Relaxed crystal structures

NbSe2Cl2 (C2/m), relaxed in HSE06+D3:
{"group": "C2/m", "cell": {"a": 6.259, "b": 11.257, "c": 6.731, "beta": 111.83}, "sites": [["Nb", "4g", 0, 0.1294, 0], ["Se", "4i", 0.1483, 0, 0.3455], ["Se", "4i", 0.3688, 0, 0.1442], ["Cl", "8j", 0.2176, 0.2115, 0.7722]]}

NbSe2I2 (P-1), relaxed in HSE06+D3:
{"group": "P-1", "cell": {"a": 6.999, "b": 6.907, "c": 7.499, "alpha": 89.29, "beta": 67.97, "gamma": 120.6}, "sites": [["Nb", "2i", 0.1236, 0.2424, -0.0022], ["Se", "2i", 0.8382, 0.9085, 0.3242], ["Se", "2i", 0.2086, 0.9604, 0.132], ["I", "2i", 0.6588, 0.4761, 0.7593], ["I", "2i", 0.251, 0.6684, 0.7591]]}

TaS2Cl2 (C2/m), relaxed in HSE06+D3:
{"group": "C2/m", "cell": {"a": 6.14, "b": 10.996, "c": 6.498, "beta": 110.73}, "sites": [["Ta", "4g", 0, 0.1284, 0], ["S", "4i", 0.1534, 0, 0.3328], ["S", "4i", 0.3504, 0, 0.1427], ["Cl", "8j", 0.2218, 0.2092, 0.7657]]}

TaSe2I2 (P-1), relaxed in HSE06+D3:
{"group": "P-1", "cell": {"a": 6.997, "b": 6.896, "c": 7.512, "alpha": 89.55, "beta": 67.83, "gamma": 120.65}, "sites": [["Ta", "2i", 0.1231, 0.2417, -0.002], ["Se", "2i", 0.8363, 0.909, 0.3253], ["Se", "2i", 0.2089, 0.9604, 0.1332], ["I", "2i", 0.659, 0.4776, 0.7599], ["I", "2i", 0.2489, 0.665, 0.76]]}

TaS2I2 (P-1), relaxed in HSE06+D3:
{"group": "P-1", "cell": {"a": 6.965, "b": 6.738, "c": 7.554, "alpha": 89.01, "beta": 66.81, "gamma": 121.34}, "sites": [["Ta", "2i", 0.1238, 0.2437, -0.002], ["S", "2i", 0.8464, 0.9006, 0.3052], ["S", "2i", 0.1847, 0.9557, 0.1313], ["I", "2i", 0.6703, 0.4807, 0.7546], ["I", "2i", 0.271, 0.6887, 0.7562]]}

NbTe2I2 (P-1), relaxed in HSE06+D3:
{"group": "P-1", "cell": {"a": 7.07, "b": 7.166, "c": 7.631, "alpha": 89.18, "beta": 68.94, "gamma": 119.48}, "sites": [["Nb", "2i", 0.1233, 0.2435, -0.0007], ["Te", "2i", 0.8123, 0.9096, 0.342], ["Te", "2i", 0.2316, 0.9612, 0.1383], ["I", "2i", 0.6501, 0.4809, 0.7673], ["I", "2i", 0.2255, 0.642, 0.7665]]}

TaS2Br2 (P-1), relaxed in HSE06+D3:
{"group": "P-1", "cell": {"a": 6.481, "b": 6.48, "c": 7.077, "alpha": 90.16, "beta": 67.47, "gamma": 120.06}, "sites": [["Ta", "2i", 0.1267, 0.2505, -0.0012], ["S", "2i", 0.8507, 0.9148, 0.3192], ["S", "2i", 0.2046, 0.9616, 0.1377], ["Br", "2i", 0.654, 0.4731, 0.7616], ["Br", "2i", 0.2437, 0.6584, 0.7617]]}

TaS2I2 (C2/m), relaxed in HSE06+D3:
{"group": "C2/m", "cell": {"a": 6.955, "b": 11.516, "c": 7.108, "beta": 109.54}, "sites": [["Ta", "4g", 0, 0.1216, 0], ["S", "4i", 0.1293, 0, 0.3039], ["S", "4i", 0.3081, 0, 0.1321], ["I", "8j", 0.2403, 0.1984, 0.7573]]}
